Relaxed point defects in NaBi3O4Br2 (Cmcm)

Each is one defect in a periodic cell, named by the atoms that it adds and removes. Nearby atoms may have rearranged, and its site needn't be the most stable one. Unless it was free, the lattice is the bulk crystal's, which may come from another functional.

Na in place of one Bi atom (Bi17Br12Na7O24, charge -2), loosely relaxed in r2SCAN:
60
Lattice="-8.371 -6.3583 0 8.371 -6.3583 0 0 0 11.109" pbc="T T T"
Bi 0 -10.659 0.018
Br -0.002 -6.384 0.036
Bi 2.732 -4.277 0.045
Bi 0 -2.102 0.017
Bi -2.731 -4.276 0.051
O -1.438 -9.575 1.344
O 1.44 -9.58 1.344
O -1.414 -3.146 1.264
O 1.414 -3.149 1.26
O -4.1 -9.599 1.35
O 4.102 -9.596 1.357
Br 0.001 -12.709 2.777
Na -5.61 -8.403 2.772
Na 5.608 -8.404 2.78
Na 0.001 -8.324 2.775
Br -2.819 -6.434 2.776
Br 2.823 -6.434 2.774
Bi -5.589 -4.325 2.776
Bi 5.591 -4.325 2.772
Na -0.001 -4.133 2.774
O -4.1 -9.597 4.193
O -1.439 -9.582 4.206
O 1.44 -9.577 4.207
O -4.268 -3.243 4.2
O -1.411 -3.154 4.289
O 1.414 -3.15 4.285
Bi 0.002 -10.662 5.532
Br 0.003 -6.387 5.511
Bi -2.73 -4.282 5.505
Bi 2.732 -4.28 5.499
Bi 0.001 -2.105 5.533
Bi -2.805 -8.428 5.567
Bi 2.806 -8.429 5.571
Br -5.584 -6.314 5.589
Br 5.582 -6.314 5.59
O -1.344 -9.503 6.897
O 1.347 -9.506 6.899
O 1.428 -3.198 6.949
O -4.105 -3.121 6.887
O 4.106 -3.125 6.881
O -1.428 -3.196 6.952
Br 0.002 -12.596 8.33
Bi -5.636 -8.428 8.325
Bi 0.001 -8.407 8.328
Bi 5.637 -8.428 8.33
Br -2.762 -6.397 8.332
Br 2.764 -6.396 8.33
Na -5.548 -4.359 8.334
Na 0.001 -4.439 8.329
Na 5.549 -4.36 8.329
O -1.427 -3.196 9.708
O 1.429 -3.194 9.705
O -1.345 -9.504 9.759
O 1.345 -9.5 9.762
O -4.104 -3.122 9.778
O 4.106 -3.118 9.772
Bi -2.805 -8.427 11.089
Bi 2.807 -8.426 11.093
Br -5.577 -6.31 11.064
Br 5.583 -6.31 11.064

Na in place of one Bi atom (Bi17Br12Na7O24, charge -1, atomic moments summing to 0.8 μB), loosely relaxed in r2SCAN:
60
Lattice="-8.371 -6.3583 0 8.371 -6.3583 0 0 0 11.109" pbc="T T T"
Bi -0.002 -10.651 0.022
Br 0.001 -6.368 0.035
Bi 2.757 -4.279 0.049
Bi 0.002 -2.138 0.008
Bi -2.756 -4.277 0.052
O -1.438 -9.568 1.344
O 1.438 -9.572 1.343
O -1.417 -3.145 1.262
O 1.419 -3.146 1.262
O -4.095 -9.603 1.35
O 4.098 -9.596 1.353
Na -5.598 -8.393 2.774
Na 5.598 -8.394 2.776
Na 0.001 -8.305 2.772
Br -2.83 -6.405 2.775
Br 2.831 -6.407 2.779
Bi -5.599 -4.327 2.774
Bi 5.6 -4.327 2.775
Na 0 -4.145 2.774
Br 0 -0.044 2.776
O -4.096 -9.597 4.196
O -1.436 -9.572 4.206
O 1.439 -9.568 4.204
O -4.274 -3.246 4.199
O -1.417 -3.149 4.287
O 1.418 -3.148 4.287
Bi 0.003 -10.652 5.526
Br 0.003 -6.371 5.514
Bi -2.755 -4.281 5.501
Bi 2.759 -4.279 5.498
Bi -0.001 -2.141 5.542
Bi -2.793 -8.42 5.568
Bi 2.797 -8.421 5.571
Br -5.614 -6.332 5.597
Br 5.613 -6.324 5.62
O -1.342 -9.503 6.897
O 1.347 -9.504 6.898
O -1.43 -3.194 6.946
O 1.429 -3.193 6.942
O -4.1 -3.119 6.887
O 4.103 -3.124 6.883
Br 0.001 -12.667 8.329
Bi -5.62 -8.416 8.327
Bi 0.001 -8.399 8.329
Bi 5.622 -8.416 8.33
Br -2.784 -6.387 8.333
Br 2.785 -6.386 8.33
Na -5.55 -4.362 8.332
Na 0.001 -4.449 8.33
Na 5.551 -4.363 8.328
O -1.427 -3.191 9.717
O 1.431 -3.192 9.712
O -1.346 -9.503 9.76
O 1.344 -9.501 9.761
O -4.101 -3.123 9.776
O 4.102 -3.117 9.771
Br -5.612 -6.318 11.036
Bi -2.796 -8.419 11.088
Bi 2.795 -8.419 11.091
Br 5.614 -6.328 11.06

Bi in place of one O atom (Bi19Br12Na6O23, charge +1), loosely relaxed in r2SCAN:
60
Lattice="-8.371 -6.3583 0 8.371 -6.3583 0 0 0 11.109" pbc="T T T"
Bi 2.775 -8.479 0.014
Br 5.571 -6.401 0.039
Bi 2.743 -4.344 0.004
Bi 0.016 -2.066 0.046
Bi -2.801 -4.286 0.154
O 1.504 -9.844 1.119
O -1.461 -9.626 1.232
O 4.229 -3.275 1.281
O 1.335 -3.251 1.369
O -1.337 -3.204 1.437
O 4.128 -9.554 1.474
Na -0.65 -7.573 1.624
Na -5.534 -8.347 2.75
Bi 5.628 -4.376 2.675
Br -8.331 -6.375 2.779
Br 2.858 -6.394 2.839
Bi -5.605 -4.375 2.8
Na 5.526 -8.353 2.914
Br -2.782 -6.366 2.858
Bi 0.011 -4.283 2.852
Bi 0.727 -8.679 3.771
O -1.309 -9.738 4.153
O -4.016 -9.613 4.164
O 1.38 -3.189 4.205
O -1.328 -3.219 4.264
O 4.035 -9.607 4.451
Bi -2.72 -8.488 5.548
Bi 2.826 -4.284 5.511
Br -5.542 -6.402 5.566
Br 5.608 -6.389 5.602
Bi -2.746 -4.317 5.648
Bi 0.02 -2.053 5.606
Bi 0.084 -10.825 5.753
Bi 2.932 -8.429 5.945
Br 0.019 -6.031 5.894
O -4.201 -9.469 6.847
O -1.303 -9.612 6.884
O 1.492 -3.133 6.899
O -1.429 -3.077 6.955
O 1.452 -9.675 7.071
O -4.055 -3.226 7.141
Bi -5.568 -8.395 8.308
Bi 0.007 -8.438 8.332
Br -8.349 -6.37 8.317
Br -2.86 -6.443 8.315
Na 5.557 -4.466 8.258
Na 0.02 -4.314 8.343
Br 2.908 -6.37 8.367
Bi 5.644 -8.395 8.472
Na -5.503 -4.499 8.515
O -1.369 -9.54 9.675
O 1.297 -9.495 9.736
O 4.114 -3.256 9.676
O 1.466 -3.104 9.792
O -1.446 -3.163 9.854
O -4.117 -3.146 9.892
Br 0.031 -6.114 10.682
Bi -2.893 -8.517 10.931
Bi -0.023 -10.77 11.015
Br -5.534 -6.437 11.066

Bi in place of one O atom (Bi19Br12Na6O23, charge +3), loosely relaxed in r2SCAN:
60
Lattice="-8.371 -6.3583 0 8.371 -6.3583 0 0 0 11.109" pbc="T T T"
Bi 2.854 -8.435 0.014
Br 5.592 -6.37 0.049
Bi -2.726 -4.282 0.023
Bi 2.745 -4.343 0.009
Bi 0.039 -2.036 0.044
Bi -0.02 -10.677 0.101
Br -5.545 -6.322 0.062
O 4.261 -3.293 1.284
O -1.413 -9.473 1.396
O -4.22 -3.294 1.396
O -1.314 -3.218 1.388
O 1.362 -3.239 1.375
O 1.442 -9.59 1.521
Na -1.019 -7.18 1.566
Bi 5.633 -4.346 2.718
Na -5.521 -8.39 2.782
Br -8.319 -6.364 2.828
Br 2.864 -6.43 2.809
Bi -5.42 -4.45 2.791
Bi 0.04 -4.277 2.82
Na 5.591 -8.372 2.854
Br -3.073 -6.289 2.955
Bi 0.562 -8.582 3.419
O -1.256 -9.696 4.243
O -4.008 -9.632 4.205
O 1.386 -3.242 4.214
O -4.28 -3.312 4.339
O -1.303 -3.261 4.261
Bi 2.841 -4.334 5.522
Br -5.564 -6.388 5.616
Br 0.05 -6.44 5.646
Br 5.638 -6.389 5.562
Bi -2.725 -4.337 5.645
Bi 0.041 -2.088 5.597
Bi -2.761 -8.501 5.653
Bi -0.04 -10.921 5.775
Bi 2.927 -8.457 5.808
O 1.393 -9.641 6.905
O 1.484 -3.194 6.899
O 4.14 -3.169 6.891
O -1.405 -3.123 6.947
O -1.347 -9.672 6.961
O -4.057 -3.173 7.036
Bi -5.601 -8.412 8.298
Br -2.786 -6.487 8.312
Br 2.891 -6.511 8.29
Br 0.027 -12.639 8.357
Bi 0.016 -8.503 8.371
Bi 5.67 -8.359 8.405
Na 5.549 -4.516 8.352
Na 0.03 -4.321 8.353
Na -5.531 -4.44 8.46
O 4.103 -3.236 9.683
O -1.348 -9.579 9.789
O -4.072 -3.109 9.833
O -1.404 -3.108 9.808
O 1.469 -3.097 9.8
O 1.354 -9.524 9.89
Br 0.135 -6.165 10.605
Bi -2.919 -8.516 10.928

Bi in place of one O atom (Bi19Br12Na6O23, charge +5), loosely relaxed in r2SCAN:
60
Lattice="-8.371 -6.3583 0 8.371 -6.3583 0 0 0 11.109" pbc="T T T"
Bi 2.882 -8.436 0.004
Bi 2.733 -4.359 0.044
Bi -2.726 -4.276 0.017
Br 5.596 -6.367 0.102
Br -5.554 -6.316 0.111
Bi 0.034 -2.059 0.065
Bi -0.03 -10.665 0.19
O -4.226 -3.311 1.362
O -1.287 -3.294 1.398
O 4.25 -3.301 1.352
O 1.382 -3.249 1.422
Na -1.218 -6.834 1.492
O -1.361 -9.38 1.578
O 1.421 -9.584 1.676
Na -5.522 -8.402 2.845
Na 5.697 -8.364 2.768
Br 2.829 -6.492 2.839
Bi -5.387 -4.43 2.839
Bi 5.551 -4.381 2.765
Br -8.285 -6.315 2.94
Bi 0.097 -4.278 2.881
Bi 0.205 -8.566 3.227
Br -3.138 -6.473 3.158
O -4.123 -3.196 4.219
O -1.289 -9.793 4.281
O -4.006 -9.668 4.285
O -1.255 -3.257 4.29
O 1.421 -3.244 4.277
O 1.452 -9.658 4.62
Bi 3.134 -8.292 5.549
Br 5.638 -6.397 5.545
Bi -0.086 -11.083 5.629
Bi 2.837 -4.363 5.605
Bi -2.705 -4.32 5.641
Bi -2.735 -8.557 5.747
Br 0.047 -6.48 5.679
Bi 0.06 -2.105 5.653
Br -5.58 -6.185 5.865
O -1.111 -9.684 6.99
O 4.227 -9.484 6.959
O 1.491 -3.206 6.954
O 4.165 -3.206 6.978
O -1.438 -3.12 6.97
Br 2.907 -6.554 8.33
Bi -5.623 -8.42 8.358
Bi 5.635 -8.345 8.408
Br -2.667 -6.612 8.371
Na 0.007 -4.331 8.364
Br 0.004 -12.643 8.48
Na 5.582 -4.518 8.46
Bi -0.134 -8.416 8.579
Na -5.437 -4.563 8.56
O 4.091 -3.204 9.768
O -4.082 -3.133 9.809
O -1.428 -3.093 9.826
O 1.449 -3.126 9.836
O -1.406 -9.501 9.935
O 1.322 -9.549 9.931
Br 0.222 -6.213 10.602
Bi -3.027 -8.45 11.038

Bi in place of one O atom (Bi19Br12Na6O23, charge -1), loosely relaxed in r2SCAN:
60
Lattice="-8.371 -6.3583 0 8.371 -6.3583 0 0 0 11.109" pbc="T T T"
Bi 2.715 -8.508 0.076
Bi -2.829 -4.317 0.179
O -1.503 -9.73 1.144
O 1.464 -9.887 1.203
O -4.158 -9.526 1.249
O 1.299 -3.19 1.332
O -1.363 -3.203 1.402
O 4.155 -9.538 1.518
Na -0.678 -7.912 2.02
Br 2.893 -5.993 2.638
Na -5.596 -8.281 2.701
Bi 5.509 -4.348 2.684
Br 0.004 -0.044 2.745
Br -2.779 -6.346 2.811
Bi 0.019 -4.27 2.817
Bi -5.519 -4.312 2.896
Na 5.573 -8.366 2.963
Bi 1.26 -8.471 3.903
O -1.582 -9.644 4.104
O 4.181 -3.178 4.123
O -1.291 -3.233 4.247
O 1.36 -3.154 4.18
O -4.133 -3.275 4.579
Bi 0.027 -10.656 5.482
Bi -2.783 -8.439 5.478
Br 5.545 -6.336 5.492
Bi 2.796 -4.263 5.468
Br -5.571 -6.378 5.587
Bi 0.004 -2.007 5.568
Bi -2.667 -4.432 5.679
Br 0.054 -6.077 5.904
Bi 3.128 -8.417 6.126
O -4.211 -9.487 6.822
O -1.299 -9.484 6.798
O -1.394 -3.077 6.911
O 1.478 -3.097 6.863
O 1.446 -9.644 7.043
O -3.934 -3.625 7.283
Na 5.586 -4.444 8.173
Bi 0.037 -8.469 8.289
Bi -5.563 -8.39 8.268
Na 0.06 -4.347 8.325
Br -0.023 -0.097 8.326
Br -2.773 -6.526 8.379
Bi -2.779 -2.179 8.442
Br 2.776 -6.168 8.494
Na -5.597 -4.57 8.524
O -1.344 -9.613 9.608
O 4.135 -3.224 9.641
O 1.313 -9.523 9.774
O -1.469 -3.251 9.814
O 1.441 -3.074 9.751
O -4.171 -3.17 9.958
Bi -2.816 -8.516 10.881
Bi -0.021 -10.818 11.016
Br -0.016 -6.265 10.995
Br -5.54 -6.443 11.052
Br 5.548 -6.442 11.097
Bi 2.754 -4.289 11.092
Bi -0.028 -2.059 11.093

Bi in place of one O atom (Bi19Br12Na6O23, charge -3), relaxed in r2SCAN:
60
Lattice="-8.371 -6.3583 0 8.371 -6.3583 0 0 0 11.109" pbc="T T T"
Bi -0.05 -2.08 0.009
Bi 2.72 -8.51 0.08
Bi -2.914 -4.295 0.171
O -1.51 -9.758 1.116
O 1.375 -9.834 1.246
O -4.148 -9.499 1.266
O 4.275 -9.336 1.339
O 1.323 -3.176 1.344
O -1.324 -3.309 1.376
Na -0.717 -8.067 2.192
Br 2.995 -5.926 2.535
Br -0.349 -0.304 2.601
Na -5.544 -8.302 2.741
Bi 5.538 -4.341 2.672
Br -2.799 -6.354 2.789
Bi 0.04 -4.313 2.802
Bi 2.544 -10.643 3.044
Na 5.51 -8.474 2.992
O -1.521 -9.532 3.949
Bi 1.395 -8.113 3.997
O -1.277 -3.275 4.218
O 1.381 -3.172 4.174
O 4.226 -3.234 4.174
O -4.133 -3.219 4.718
Bi 0.25 -10.569 5.172
Bi -2.714 -8.467 5.52
Br 5.57 -6.283 5.52
Bi 2.803 -4.273 5.494
Bi -0.003 -2.013 5.529
Br -5.437 -6.491 5.659
Bi -2.682 -4.455 5.688
Br -0.015 -6.034 6.042
Bi 3.192 -8.395 6.23
O 4.137 -3.145 6.846
O -1.4 -9.476 6.891
O -1.38 -3.063 6.873
O 1.466 -3.079 6.854
O 1.57 -9.682 7.019
O -3.85 -3.743 7.362
Bi 0.038 -8.555 8.224
Na 5.587 -4.438 8.199
Bi -5.568 -8.374 8.253
Na 0.049 -4.295 8.344
Br 0.033 -0.107 8.275
Br -2.764 -6.548 8.426
Bi -2.789 -2.204 8.436
Br 2.704 -6.07 8.47
Na -5.602 -4.605 8.518
O -1.34 -9.619 9.628
O 4.142 -3.182 9.657
O 1.31 -9.614 9.759
O -1.506 -3.264 9.813
O 1.428 -3.07 9.752
O 4.12 -9.52 9.855
Bi -2.782 -8.496 10.892
Br 5.502 -6.306 10.882
Bi -0.02 -10.833 10.998
Br -5.591 -6.45 11.098
Br -0.025 -6.339 11.098
Bi 2.775 -4.262 11.079

Bi in place of one O atom (Bi19Br12Na6O23, charge +2, atomic moments summing to 0.8 μB), loosely relaxed in r2SCAN:
60
Lattice="-8.371 -6.3583 0 8.371 -6.3583 0 0 0 11.109" pbc="T T T"
Bi 2.863 -8.44 0.021
Br 5.62 -6.365 0.023
Bi -2.724 -4.303 0.021
Bi 2.757 -4.343 0.014
Bi 0.033 -2.044 0.032
Bi -0.02 -10.681 0.092
Br -5.547 -6.339 0.085
O -1.45 -9.509 1.344
O 4.24 -3.251 1.288
O -4.199 -3.295 1.4
O -1.323 -3.229 1.383
O 1.35 -3.249 1.374
O 1.483 -9.591 1.533
Na -0.909 -7.31 1.67
Br 2.922 -6.314 2.746
Bi 5.576 -4.33 2.736
Na -5.56 -8.372 2.773
Na 5.603 -8.366 2.849
Bi -5.391 -4.469 2.792
Bi 0.027 -4.279 2.821
Br 0.013 -0.075 2.817
Br -3.022 -6.302 2.918
Bi 0.679 -8.68 3.521
O 1.361 -3.235 4.217
O 4.277 -3.249 4.205
O -1.419 -9.671 4.271
O -4.273 -3.301 4.331
O -1.317 -3.255 4.261
Bi 2.821 -4.334 5.52
Bi -2.774 -8.501 5.646
Br -5.58 -6.382 5.591
Br 5.611 -6.393 5.566
Bi -2.739 -4.339 5.649
Bi 0.024 -2.077 5.597
Bi -0.01 -10.883 5.668
Br 0.016 -6.411 5.698
Bi 2.938 -8.385 5.774
O -1.319 -9.632 6.94
O 1.406 -9.598 6.877
O 1.479 -3.178 6.899
O 4.139 -3.198 6.897
O -1.404 -3.13 6.945
O -4.054 -3.19 7.027
Bi 0.031 -8.508 8.338
Bi -5.59 -8.424 8.302
Br -2.812 -6.434 8.343
Na 5.58 -4.512 8.323
Bi 5.658 -8.376 8.394
Br 2.884 -6.45 8.37
Br -8.316 -6.33 8.409
Na -5.532 -4.427 8.428
Na 0.035 -4.34 8.35
O 4.123 -3.243 9.685
O -1.329 -9.591 9.764
O -4.077 -3.12 9.833
O -1.409 -3.126 9.8
O 1.475 -3.107 9.795
O 1.367 -9.524 9.895
Br 0.101 -6.161 10.676
Bi -2.892 -8.515 10.926

Bi in place of one O atom (Bi19Br12Na6O23, charge +4, atomic moments summing to 0.7 μB), loosely relaxed in r2SCAN:
60
Lattice="-8.371 -6.3583 0 8.371 -6.3583 0 0 0 11.109" pbc="T T T"
Br -5.508 -6.318 0.041
Br 5.597 -6.347 0.049
Bi 2.777 -4.299 0.04
Bi 0.065 -2.017 0.041
Bi 0.011 -10.666 0.12
O -4.006 -9.618 1.321
O -4.143 -3.317 1.322
O -1.27 -3.218 1.355
O 1.415 -3.206 1.391
O 1.543 -9.608 1.477
Na -0.921 -6.999 1.501
O -1.187 -9.415 1.671
Br 2.769 -6.42 2.736
Bi -5.315 -4.537 2.664
Na -5.498 -8.388 2.844
Na 5.591 -8.365 2.802
Bi 5.615 -4.364 2.793
Bi 0.063 -4.255 2.819
Br 0.082 -12.652 2.854
Br -3.004 -6.384 2.974
Bi 0.351 -8.786 3.268
O -1.334 -3.25 4.235
O 1.364 -3.223 4.225
O -4.377 -3.325 4.266
O 4.342 -3.304 4.258
O -1.303 -9.766 4.393
Br 5.578 -6.428 5.51
Br -0.029 -6.48 5.585
Br -5.567 -6.387 5.631
Bi 2.787 -4.356 5.553
Bi -2.757 -4.327 5.596
Bi 0.01 -2.087 5.59
Bi -2.796 -8.545 5.75
Bi 2.909 -8.424 5.766
Bi -0.137 -11.034 5.915
O 1.333 -9.622 6.771
O 1.442 -3.183 6.897
O -1.439 -3.142 6.925
O 4.088 -3.223 6.955
O -4.082 -3.125 6.967
O -1.402 -9.745 7.098
Br 2.885 -6.556 8.226
Bi -5.641 -8.389 8.295
Br -2.77 -6.526 8.342
Na 0.011 -4.312 8.329
Br 0.013 -12.634 8.437
Bi -0.001 -8.505 8.384
Bi 5.666 -8.348 8.365
Na -5.524 -4.442 8.367
Na 5.492 -4.507 8.497
O -4.268 -9.466 9.74
O 1.364 -9.556 9.843
O -4.045 -3.149 9.759
O -1.379 -3.057 9.784
O 1.472 -3.098 9.8
O -1.348 -9.494 9.94
Br 0.246 -6.141 10.516
Bi -2.948 -8.394 10.963
Bi 2.904 -8.455 11.065
Bi -2.656 -4.277 11.062

Bi in place of one Br atom (Bi19Br11Na6O24, charge +2), loosely relaxed in r2SCAN:
60
Lattice="-8.371 -6.3583 0 8.371 -6.3583 0 0 0 11.109" pbc="T T T"
Bi -0.002 -10.391 0.014
Bi -2.874 -4.386 0.025
Bi 2.868 -4.386 0.027
Br -6.166 -6.503 0.691
Br 6.158 -6.502 0.687
O -4.132 -9.524 1.297
O 4.128 -9.521 1.295
O -1.457 -9.319 1.317
O 1.454 -9.319 1.316
O -1.349 -3.455 1.329
O 1.345 -3.452 1.331
Bi -2.747 -10.453 2.772
Bi 2.743 -10.452 2.772
Na -0.002 -8.134 2.767
Br -2.887 -6.335 2.769
Br 2.882 -6.334 2.773
Bi -0.002 -4.542 2.773
Na -2.758 -2.217 2.772
Na 2.756 -2.216 2.773
Bi -0.003 -0.069 2.777
O -4.132 -9.521 4.249
O 4.128 -9.522 4.247
O -1.459 -9.315 4.225
O 1.454 -9.315 4.224
O -1.349 -3.451 4.214
O 1.344 -3.454 4.216
Br -6.158 -6.498 4.867
Br 6.153 -6.497 4.865
Bi -0.002 -10.386 5.525
Bi -2.872 -4.384 5.516
Bi 2.869 -4.384 5.519
Bi -2.849 -8.282 5.595
Bi 2.845 -8.282 5.595
Br -0.002 -6.336 5.626
Bi -0.003 -2.355 5.616
O -4.239 -9.473 6.887
O 4.234 -9.475 6.885
O -1.36 -9.305 6.908
O 1.356 -9.306 6.908
O -1.49 -3.366 6.92
O 1.487 -3.363 6.921
Br -0.004 -12.626 8.327
Na -2.734 -10.583 8.319
Na 2.727 -10.585 8.316
Bi -0.002 -8.216 8.326
Br -3.148 -6.301 8.326
Br 3.141 -6.302 8.325
Na -0.002 -4.576 8.328
Bi -2.75 -2.168 8.326
Bi 2.744 -2.168 8.329
O -1.361 -9.311 9.741
O 1.355 -9.31 9.74
O -1.492 -3.363 9.734
O 1.485 -3.366 9.735
O -4.238 -9.478 9.765
O 4.232 -9.479 9.763
Br -0.003 -6.337 11.029
Bi -0.002 -2.355 11.039
Bi -2.848 -8.287 11.056
Bi 2.844 -8.286 11.055

Bi in place of one Br atom (Bi19Br11Na6O24, charge +4), loosely relaxed in r2SCAN:
60
Lattice="-8.371 -6.3583 0 8.371 -6.3583 0 0 0 11.109" pbc="T T T"
Br 0 -6.428 0.007
Br -5.564 -6.429 0.098
Br 5.577 -6.423 0.1
O -4.193 -3.266 1.326
O 4.199 -3.263 1.334
O -1.331 -3.216 1.331
O 1.336 -3.213 1.334
O -1.383 -9.838 1.37
O 1.4 -9.843 1.383
Bi 0.001 -10.785 2.759
Na -5.568 -8.359 2.763
Na 5.569 -8.362 2.759
Na -0.002 -7.676 2.807
Br -2.76 -6.375 2.777
Br 2.761 -6.375 2.778
Bi -5.196 -4.484 2.777
Bi 5.197 -4.484 2.788
Bi 0.001 -4.279 2.777
O -1.388 -9.826 4.14
O 1.376 -9.82 4.154
O 4.195 -3.251 4.227
O -4.198 -3.25 4.219
O -1.334 -3.198 4.212
O 1.333 -3.199 4.214
Br -5.567 -6.407 5.467
Br 5.563 -6.407 5.464
Bi -2.84 -8.451 5.592
Bi 2.831 -8.456 5.586
Br 0.002 -6.394 5.565
Bi -2.712 -4.299 5.578
Bi 2.707 -4.3 5.584
Bi -0.002 -2.06 5.597
Bi -0.002 -10.753 5.888
O -4.266 -9.471 6.895
O -1.362 -9.466 6.934
O 1.357 -9.472 6.94
O 4.261 -9.47 6.89
O -1.431 -3.115 6.918
O 1.428 -3.111 6.92
Br 0 -12.667 8.323
Bi -5.581 -8.367 8.342
Bi 5.579 -8.366 8.335
Bi 0 -8.272 8.328
Br -2.792 -6.455 8.325
Br 2.794 -6.452 8.332
Na -5.493 -4.37 8.319
Na 0 -4.375 8.323
Na 5.491 -4.372 8.32
O -1.359 -9.491 9.699
O 1.361 -9.485 9.706
O -1.43 -3.128 9.738
O 1.432 -3.135 9.74
O -4.108 -3.129 9.767
O 4.112 -3.127 9.772
Bi 0 -10.781 10.739
Bi -2.818 -8.479 11.078
Bi 2.824 -8.476 11.075
Bi -2.712 -4.318 11.075
Bi 2.717 -4.316 11.082
Bi 0.001 -2.078 11.06

Bi in place of one Br atom (Bi19Br11Na6O24, charge -2), relaxed in r2SCAN:
60
Lattice="-8.371 -6.3583 0 8.371 -6.3583 0 0 0 11.109" pbc="T T T"
Br -0.002 -6.366 0.021
Bi -0.003 -10.69 0.065
Bi -0.003 -2.01 0.076
O -1.446 -9.551 1.332
O 1.446 -9.556 1.328
O 4.138 -9.57 1.281
O -1.348 -3.252 1.347
O 1.346 -3.249 1.345
O 4.237 -3.224 1.28
Na -5.541 -8.414 2.764
Na 5.533 -8.418 2.773
Na -0.002 -8.335 2.776
Br -2.829 -6.406 2.772
Br 2.827 -6.406 2.773
Bi -5.717 -4.386 2.773
Bi 5.707 -4.382 2.772
Bi -0.002 -4.334 2.771
Bi -0.002 -0.009 2.769
O -1.45 -9.556 4.218
O 1.442 -9.554 4.215
O -1.35 -3.249 4.196
O 1.344 -3.249 4.194
O -4.142 -9.568 4.259
O -4.24 -3.222 4.264
Bi -0.003 -10.69 5.483
Br -0.001 -6.372 5.52
Bi 2.805 -4.29 5.545
Bi -0.002 -2.01 5.466
Bi -2.802 -8.424 5.592
Bi 2.797 -8.427 5.592
Bi -2.808 -4.293 5.552
Br -5.547 -6.304 5.657
Br 5.545 -6.301 5.661
O -1.359 -9.49 6.904
O 1.356 -9.493 6.903
O 4.225 -9.502 6.93
O -1.48 -3.12 6.887
O 1.478 -3.117 6.883
O 4.145 -3.148 6.927
Br -0.001 -12.686 8.326
Bi -5.591 -8.4 8.324
Bi -0.003 -8.427 8.328
Bi 5.585 -8.401 8.327
Br -2.727 -6.322 8.326
Br 2.723 -6.322 8.326
Na -5.599 -4.381 8.327
Na 5.592 -4.381 8.327
Na -0.002 -4.291 8.326
O -4.23 -9.498 9.725
O 4.22 -9.505 9.725
O -1.363 -9.493 9.751
O 1.353 -9.489 9.751
O -1.484 -3.119 9.766
O 1.475 -3.121 9.762
Br -5.545 -6.3 10.995
Br 5.542 -6.303 10.997
Bi -2.8 -8.424 11.063
Bi 2.797 -8.424 11.062
Bi -2.811 -4.291 11.106
Bi 2.802 -4.292 11.099

Bi in place of one Br atom (Bi19Br11Na6O24, charge +3, atomic moments summing to 0.7 μB), relaxed in r2SCAN:
60
Lattice="-8.371 -6.3583 0 8.371 -6.3583 0 0 0 11.109" pbc="T T T"
Br 5.518 -6.411 0.046
Bi -2.839 -4.277 0.021
Bi 2.684 -4.258 0.006
Br -5.699 -6.438 0.149
O -1.6 -9.632 1.168
O 3.938 -9.527 1.332
O -1.439 -3.235 1.343
O 4.101 -3.132 1.287
O 1.247 -3.161 1.358
O 1.042 -10.405 1.739
Bi 5.336 -4.353 2.618
Bi -0.002 -11.934 2.779
Na -0.005 -8.498 2.767
Na -5.528 -8.326 2.779
Na 5.529 -8.325 2.773
Br -2.715 -6.389 2.754
Br 2.719 -6.39 2.789
Bi 0.001 -4.332 2.774
Bi -5.336 -4.356 2.929
O -1.043 -10.399 3.813
O -3.94 -9.53 4.216
O -1.246 -3.165 4.19
O 1.44 -3.239 4.206
O -4.1 -3.135 4.261
O 1.604 -9.64 4.384
Br 5.707 -6.447 5.388
Br -5.519 -6.422 5.496
Bi -2.682 -4.264 5.541
Bi 2.839 -4.285 5.528
Br 0.08 -6.311 5.586
Bi 0.087 -2.09 5.603
Bi 2.888 -8.374 5.654
Bi -2.902 -8.223 5.666
Bi 0.164 -10.66 5.795
O -1.299 -9.332 6.699
O -4.24 -9.355 6.88
O -4.058 -3.16 6.939
O 1.493 -3.193 6.924
O -1.369 -3.118 6.895
O 1.411 -9.396 7.093
Na 5.537 -4.291 8.219
Br -0.001 -12.695 8.329
Bi 5.641 -8.363 8.288
Bi 0 -8.223 8.328
Br -2.863 -6.347 8.268
Na 0 -4.423 8.329
Bi -5.641 -8.362 8.366
Br 2.865 -6.348 8.389
Na -5.539 -4.292 8.446
O -1.411 -9.393 9.566
O -1.493 -3.189 9.733
O 4.058 -3.155 9.716
O 4.24 -9.352 9.776
O 1.369 -3.114 9.761
O 1.299 -9.327 9.962
Bi -0.164 -10.657 10.866
Bi -2.888 -8.371 11.003
Bi 2.904 -8.219 10.991
Br -0.081 -6.303 11.062
Bi -0.087 -2.087 11.054

Bi in place of one Br atom (Bi19Br11Na6O24, charge +1, atomic moments summing to 0.7 μB), relaxed in r2SCAN:
60
Lattice="-8.371 -6.3583 0 8.371 -6.3583 0 0 0 11.109" pbc="T T T"
Bi -0.048 -10.481 0.028
Bi -2.868 -4.384 0.015
Bi 2.809 -4.33 0.016
Br 5.658 -6.397 0.089
Br -6.061 -6.5 0.635
O 4.099 -9.576 1.307
O -4.154 -9.523 1.3
O -1.471 -9.355 1.316
O 1.435 -9.445 1.333
O -1.389 -3.404 1.321
O 1.301 -3.343 1.344
Bi -2.753 -10.526 2.726
Na -2.796 -2.132 2.723
Bi 2.749 -10.526 2.819
Na -0.001 -8.198 2.769
Br -2.843 -6.352 2.788
Br 2.84 -6.352 2.756
Bi -0.003 -4.465 2.772
Na 2.789 -2.14 2.815
Bi -0.002 -0.102 2.772
O -4.104 -9.575 4.237
O 4.15 -9.52 4.243
O -1.439 -9.442 4.21
O 1.467 -9.354 4.228
O 1.383 -3.404 4.223
O -1.307 -3.339 4.197
Br 6.056 -6.498 4.912
Bi 0.043 -10.479 5.516
Br -5.663 -6.396 5.452
Bi 2.864 -4.383 5.529
Bi -2.812 -4.327 5.527
Bi -2.812 -8.356 5.586
Bi 2.849 -8.308 5.601
Br 0.007 -6.339 5.617
Bi 0.057 -2.233 5.584
O -4.217 -9.507 6.898
O 4.259 -9.468 6.896
O -1.329 -9.413 6.909
O 1.381 -9.352 6.901
O 1.5 -3.306 6.918
O -1.45 -3.221 6.898
Br -0.002 -12.663 8.328
Bi -0.003 -8.295 8.327
Br -2.982 -6.316 8.333
Br 2.975 -6.316 8.324
Na -0.002 -4.493 8.322
Na -5.623 -4.289 8.282
Bi 2.761 -2.112 8.303
Na 5.618 -4.293 8.37
Bi -2.766 -2.112 8.352
O 1.323 -9.413 9.744
O -1.504 -3.31 9.734
O -4.263 -9.469 9.757
O 4.213 -9.508 9.756
O -1.387 -9.354 9.752
O 1.445 -3.225 9.754
Br -0.013 -6.341 11.038
Bi 2.807 -8.357 11.068
Bi -2.854 -8.308 11.052
Bi -0.062 -2.236 11.067
